Relaxed structures: Re(0001) on HfC(110) (rock salt structure)

The metal film is strained to fit the substrate, and the learned potential PET-MAD placed it. DFT then relaxed the substrate's upper half and the film's two nearest planes, with the rest of the film rigid.

The interface (25 C, 25 Hf and 48 Re atoms), relaxed in r2SCAN+rVV10:
98
Lattice="-6.5481 4.6302 0 -3.2741 -9.2605 0 0 0 26.3882" pbc="T T F"
C -3.274 -6.946 5.5
C -6.548 -2.316 5.5
C -3.274 -2.316 5.5
C -6.548 2.315 5.5
C -3.274 2.315 5.5
Hf -6.548 -4.629 5.58
Hf -3.274 -4.629 5.58
Hf -6.548 0.001 5.58
Hf -3.274 0.001 5.58
Hf 0 0.001 5.58
C -8.186 -4.63 7.022
C -4.912 -4.63 7.022
C -1.638 -4.63 7.022
C -4.911 0.001 7.022
C -1.637 0.001 7.022
Hf -4.911 -6.945 7.056
Hf -8.185 -2.315 7.056
Hf -4.911 -2.315 7.056
Hf -1.637 -2.315 7.056
Hf -4.911 2.316 7.056
C -3.274 -6.945 8.716
Hf -6.548 -4.63 8.716
Hf -3.274 -4.63 8.716
C -6.548 -2.315 8.716
C -3.274 -2.315 8.716
Hf -6.548 0 8.716
Hf -3.274 0 8.716
Hf 0 0 8.716
C -6.548 2.315 8.716
C -3.274 2.315 8.716
Hf -4.92 -6.937 10.331
C -4.915 -4.618 10.332
C -1.643 -4.612 10.322
Hf -8.222 -2.33 10.327
Hf -4.921 -2.31 10.311
Hf -1.61 -2.32 10.296
C -1.643 -0.017 10.316
C -8.206 -4.646 10.389
C -4.895 0.007 10.371
Hf -4.886 2.314 10.378
Hf -3.28 -4.607 11.812
Hf -6.581 -0.058 11.815
Hf -6.528 -4.614 11.859
C -6.55 -2.305 11.906
Hf -3.213 0.01 11.857
Hf -0.071 0.01 11.864
C -6.398 -6.974 12.084
C -3.217 -6.936 12.118
C -6.637 2.256 12.313
C -3.487 -2.331 12.358
Re -4.695 -6.555 13.528
Re -1.816 -2.391 13.573
Re -6.604 -2.2 13.83
Re -3.826 1.775 14.066
Re -4.327 -3.619 14.164
Re -8.977 -3.254 14.184
Re -4.142 -1.049 14.22
Re -5.905 3.3 14.197
Re -2.098 -5.23 14.277
Re -1.619 0.146 14.338
Re -6.242 0.672 14.349
Re -6.751 -4.831 14.497
Re -5.565 -7.589 16.311
Re -2.796 -3.744 16.316
Re -5.042 -2.234 16.349
Re -3.344 -9.144 16.406
Re -3.141 -6.469 16.354
Re -5.22 -4.946 16.435
Re -7.452 -3.338 16.419
Re -2.558 -1.084 16.371
Re -7.167 -0.689 16.393
Re -4.712 0.47 16.424
Re -6.963 2.059 16.355
Re -4.482 3.148 16.451
Re -4.641 -6.337 18.674
Re -2.185 -5.18 18.674
Re -6.824 -4.794 18.674
Re -4.368 -3.636 18.674
Re -9.006 -3.25 18.674
Re -1.912 -2.479 18.674
Re -6.551 -2.093 18.674
Re -4.095 -0.935 18.674
Re -1.64 0.222 18.674
Re -6.278 0.608 18.674
Re -3.822 1.766 18.674
Re -6.005 3.309 18.674
Re -3.368 -9.167 20.899
Re -5.55 -7.623 20.899
Re -3.095 -6.466 20.899
Re -7.733 -6.08 20.899
Re -5.277 -4.922 20.899
Re -2.822 -3.765 20.899
Re -7.46 -3.379 20.899
Re -5.005 -2.221 20.899
Re -2.549 -1.064 20.899
Re -7.187 -0.678 20.899
Re -4.732 0.48 20.899
Re -6.915 2.023 20.899

The substrate's slab alone (25 C and 25 Hf atoms), relaxed in r2SCAN+rVV10:
50
Lattice="-6.5481 4.6302 0 -3.2741 -9.2605 0 0 0 26.3882" pbc="T T F"
C -3.274 -6.946 5.5
C -6.548 -2.316 5.5
C -3.274 -2.316 5.5
C -6.548 2.315 5.5
C -3.274 2.315 5.5
Hf -6.548 -4.629 5.58
Hf -3.274 -4.629 5.58
Hf -6.548 0.001 5.58
Hf -3.274 0.001 5.58
Hf 0 0.001 5.58
C -8.186 -4.63 7.022
C -4.912 -4.63 7.022
C -1.638 -4.63 7.022
C -4.911 0.001 7.022
C -1.637 0.001 7.022
Hf -4.911 -6.945 7.056
Hf -8.185 -2.315 7.056
Hf -4.911 -2.315 7.056
Hf -1.637 -2.315 7.056
Hf -4.911 2.316 7.056
C -3.274 -6.945 8.716
Hf -6.548 -4.63 8.716
Hf -3.274 -4.63 8.716
C -6.548 -2.315 8.716
C -3.274 -2.315 8.716
Hf -6.548 0 8.716
Hf -3.274 0 8.716
Hf 0 0 8.716
C -6.548 2.315 8.716
C -3.274 2.315 8.716
Hf -4.912 -6.945 10.376
C -8.185 -4.629 10.41
C -4.911 -4.629 10.41
C -1.637 -4.629 10.41
Hf -8.186 -2.314 10.376
Hf -4.912 -2.314 10.376
Hf -1.637 -2.314 10.376
C -4.911 0.001 10.41
C -1.637 0.001 10.41
Hf -4.911 2.316 10.376
Hf -3.274 -9.259 11.851
C -3.274 -6.946 11.931
Hf -6.548 -4.629 11.851
Hf -3.274 -4.629 11.851
C -6.548 -2.316 11.931
C -3.274 -2.316 11.931
Hf -6.548 0.001 11.851
Hf -3.274 0.001 11.851
C -6.548 2.315 11.931
C -3.274 2.315 11.931

The strained film alone (48 Re atoms), relaxed in r2SCAN+rVV10:
48
Lattice="-6.5481 4.6302 0 -3.2741 -9.2605 0 0 0 26.3882" pbc="T T F"
Re -4.533 -6.508 14.232
Re -2.077 -5.351 14.232
Re -6.715 -4.965 14.232
Re -4.26 -3.807 14.232
Re -8.898 -3.422 14.232
Re -1.804 -2.65 14.232
Re -6.443 -2.264 14.232
Re -3.987 -1.106 14.232
Re -1.532 0.051 14.232
Re -6.17 0.437 14.232
Re -3.714 1.595 14.232
Re -5.897 3.138 14.232
Re -2.985 -6.631 16.356
Re -5.168 -5.088 16.356
Re -2.712 -3.93 16.356
Re -7.35 -3.544 16.356
Re -4.895 -2.387 16.356
Re -2.439 -1.229 16.356
Re -7.077 -0.843 16.356
Re -4.622 0.314 16.356
Re -2.166 1.472 16.356
Re -6.805 1.858 16.356
Re -4.349 3.015 16.356
Re -6.532 4.559 16.356
Re -4.529 -6.514 18.678
Re -2.073 -5.356 18.678
Re -6.712 -4.97 18.678
Re -4.256 -3.813 18.678
Re -8.894 -3.427 18.678
Re -1.8 -2.655 18.678
Re -6.439 -2.269 18.678
Re -3.983 -1.112 18.678
Re -1.527 0.046 18.678
Re -6.166 0.432 18.678
Re -3.71 1.589 18.678
Re -5.893 3.133 18.678
Re -2.983 -6.642 20.903
Re -5.165 -5.099 20.903
Re -2.71 -3.941 20.903
Re -7.348 -3.556 20.903
Re -4.893 -2.398 20.903
Re -2.437 -1.24 20.903
Re -7.075 -0.855 20.903
Re -4.62 0.303 20.903
Re -2.164 1.461 20.903
Re -6.802 1.846 20.903
Re -4.347 3.004 20.903
Re -6.53 4.547 20.903
